Relaxed structures: Fm-3m Al(111) on I4/mcm W5Si3(110)

5 cells of Al(111) on 1 of W5Si3(110), with [1-21] along [001]; the film is strained by +1.1% and −3.5% in the plane and +1.2% along its normal. The learned potential PET-MAD placed the film on the substrate, for up to three pairs of terminations. DFT then relaxed up to 6 Å on each side of the interface, with the rest of the substrate held and the rest of the film rigid, and the same atoms of each slab alone.

The interface (30 Al, 12 Si and 20 W atoms), relaxed in r2SCAN+rVV10:
62
Lattice="4.9253 0 0 2.4627 6.785 0 0 0 40.32" pbc="T T F"
Si 1.227 0.006 7.056
Si 3.688 0.001 7.062
W 4.926 2.028 8.168
Si 2.46 3.393 8.156
W 4.921 4.762 8.169
W 2.463 1.05 9.114
W 2.463 5.735 9.114
Si 4.926 1.096 10.499
W 3.695 3.393 10.544
W 6.156 3.393 10.545
Si 4.929 5.688 10.499
W 2.463 0.999 11.866
W 2.466 5.784 11.866
Si 2.463 3.393 12.784
W 4.925 2.029 12.896
W 4.925 4.756 12.896
Si 1.231 0 13.9
Si 3.694 0 13.9
W 2.464 2.022 14.911
W 2.462 4.761 14.91
Si 4.919 3.393 14.998
W 4.922 1.009 15.948
W 4.926 5.777 15.947
Si 2.453 1.103 17.278
W 1.232 3.389 17.262
W 3.705 3.398 17.271
Si 2.444 5.686 17.275
W 4.912 0.979 18.703
W 4.909 5.808 18.698
W 2.513 2.012 19.575
Si 4.986 3.393 19.601
W 2.515 4.774 19.566
Al 1.198 0.368 21.113
Al 6.124 6.41 21.114
Al 1.655 3.399 21.749
Al 4.112 4.705 21.745
Al 4.112 2.077 21.752
Al 3.273 0.66 23.947
Al 3.275 6.149 23.928
Al 0.83 2.026 23.996
Al 3.266 3.404 24.03
Al 5.757 4.788 23.992
Al 4.897 0.686 26.335
Al 2.434 2.043 26.335
Al 4.897 3.4 26.335
Al 2.434 4.757 26.335
Al 4.897 6.114 26.335
Al 1.613 0.686 28.659
Al 4.076 2.043 28.659
Al 1.613 3.4 28.659
Al 4.076 4.757 28.659
Al 6.539 6.114 28.659
Al 3.225 0.681 30.976
Al 0.763 2.038 30.976
Al 3.225 3.395 30.976
Al 5.688 4.752 30.976
Al 3.225 6.109 30.976
Al 4.846 0.673 33.313
Al 2.384 2.03 33.313
Al 4.846 3.387 33.313
Al 2.384 4.744 33.313
Al 4.846 6.101 33.313

The slab of I4/mcm W5Si3(110) alone (12 Si and 20 W atoms), relaxed in r2SCAN+rVV10:
32
Lattice="4.9253 0 0 2.4627 6.785 0 0 0 25.92" pbc="T T F"
Si 1.227 0.006 6.624
Si 3.688 0.001 6.629
W 4.926 2.028 7.735
Si 2.46 3.393 7.724
W 4.921 4.762 7.737
W 2.463 1.05 8.681
W 2.463 5.735 8.681
Si 4.926 1.096 10.067
W 3.695 3.393 10.111
W 6.156 3.393 10.113
Si 4.929 5.688 10.067
W 2.463 0.999 11.433
W 2.466 5.784 11.433
Si 2.463 3.393 12.351
W 4.925 2.029 12.463
W 4.925 4.756 12.463
Si 1.231 0 13.467
Si 3.694 0 13.467
W 2.461 2.022 14.489
W 2.465 4.763 14.489
Si 4.925 3.393 14.576
W 4.923 1.014 15.52
W 4.927 5.771 15.52
Si 2.461 1.095 16.84
Si 2.465 5.69 16.84
W 3.702 3.391 16.861
W 6.148 3.394 16.86
W 4.925 0.967 18.259
W 4.926 5.818 18.259
W 2.46 2.109 19.06
W 2.466 4.676 19.06
Si 4.925 3.392 19.329

The strained slab of Fm-3m Al(111) alone (30 Al atoms), relaxed in r2SCAN+rVV10:
30
Lattice="4.9253 0 0 2.4627 6.785 0 0 0 25.6" pbc="T T F"
Al 1.686 0.685 6.983
Al 4.149 2.042 6.983
Al 1.686 3.399 6.983
Al 4.149 4.756 6.983
Al 6.612 6.113 6.983
Al 3.315 0.683 9.321
Al 0.852 2.04 9.321
Al 3.315 3.397 9.321
Al 5.778 4.754 9.321
Al 3.315 6.111 9.321
Al 4.919 0.685 11.638
Al 2.456 2.042 11.638
Al 4.919 3.399 11.638
Al 2.456 4.756 11.638
Al 4.919 6.114 11.638
Al 1.635 0.685 13.963
Al 4.098 2.042 13.963
Al 1.635 3.399 13.963
Al 4.098 4.756 13.963
Al 6.561 6.114 13.963
Al 3.248 0.68 16.28
Al 0.785 2.037 16.28
Al 3.248 3.394 16.28
Al 5.71 4.751 16.28
Al 3.248 6.108 16.28
Al 4.868 0.673 18.617
Al 2.406 2.03 18.617
Al 4.868 3.387 18.617
Al 2.406 4.744 18.617
Al 4.868 6.101 18.617

The interface (30 Al, 12 Si and 20 W atoms), relaxed in r2SCAN+rVV10:
62
Lattice="4.9253 0 0 2.4627 6.785 0 0 0 40.32" pbc="T T F"
Si 1.232 0.001 6.859
Si 2.467 3.392 7.806
W 4.955 2.014 7.914
W 4.89 4.77 7.915
W 2.559 1.022 8.798
W 2.37 5.763 8.799
Si 4.945 1.097 10.209
W 1.239 3.382 10.22
W 3.691 3.404 10.224
Si 4.91 5.69 10.208
W 2.462 1.002 11.551
W 2.466 5.783 11.551
Si 2.463 3.393 12.471
W 4.925 2.029 12.583
W 4.925 4.756 12.583
Si 1.231 0 13.587
Si 3.694 0 13.587
W 2.463 2.029 14.591
W 2.463 4.756 14.591
Si 4.926 3.387 14.706
W 4.925 0.994 15.613
W 4.925 5.774 15.606
Si 2.476 1.101 16.976
W 3.693 3.384 16.974
W 6.153 3.395 16.977
Si 2.44 5.661 17.003
W 4.984 1.042 18.306
W 4.862 5.731 18.307
W 2.493 2.05 19.325
Si 4.931 3.39 19.366
W 2.465 4.742 19.417
Si 3.652 -0.001 20.178
Al 1.197 0.168 20.721
Al 1.505 2.977 21.649
Al 4.05 4.431 21.756
Al 3.965 1.721 21.945
Al 6.583 5.594 22.18
Al 3.097 3.123 24.131
Al 0.699 1.733 24.215
Al 3.15 0.408 24.288
Al 5.564 4.432 24.328
Al 3.204 5.837 24.297
Al 4.771 0.374 26.628
Al 2.309 1.731 26.628
Al 4.771 3.088 26.628
Al 2.309 4.445 26.628
Al 4.771 5.802 26.628
Al 1.488 0.374 28.953
Al 3.95 1.731 28.953
Al 1.488 3.088 28.953
Al 3.95 4.445 28.953
Al 6.413 5.802 28.953
Al 3.1 0.369 31.27
Al 0.637 1.726 31.27
Al 3.1 3.083 31.27
Al 5.562 4.44 31.27
Al 3.1 5.797 31.27
Al 4.721 0.361 33.607
Al 2.258 1.718 33.607
Al 4.721 3.075 33.607
Al 2.258 4.432 33.607
Al 4.721 5.789 33.607

The slab of I4/mcm W5Si3(110) alone (12 Si and 20 W atoms), relaxed in r2SCAN+rVV10:
32
Lattice="4.9253 0 0 2.4627 6.785 0 0 0 26.88" pbc="T T F"
Si 1.232 0.001 6.714
Si 2.467 3.392 7.66
W 4.955 2.014 7.768
W 4.89 4.77 7.77
W 2.559 1.022 8.652
W 2.37 5.763 8.653
Si 4.945 1.097 10.063
W 1.239 3.382 10.075
W 3.691 3.404 10.079
Si 4.91 5.69 10.063
W 2.462 1.002 11.405
W 2.466 5.783 11.405
Si 2.463 3.393 12.326
W 4.925 2.029 12.438
W 4.925 4.756 12.438
Si 1.231 0 13.442
Si 3.694 0 13.442
W 2.463 2.029 14.446
W 2.463 4.756 14.446
Si 4.926 3.393 14.554
W 4.929 1.014 15.488
W 4.921 5.77 15.488
Si 2.479 1.104 16.806
W 3.705 3.378 16.831
W 6.146 3.407 16.831
Si 2.446 5.681 16.806
W 5.039 0.99 18.23
W 4.812 5.795 18.23
W 2.492 2.009 19.082
W 2.433 4.776 19.082
Si 4.926 3.393 19.255
Si 3.694 0 20.139
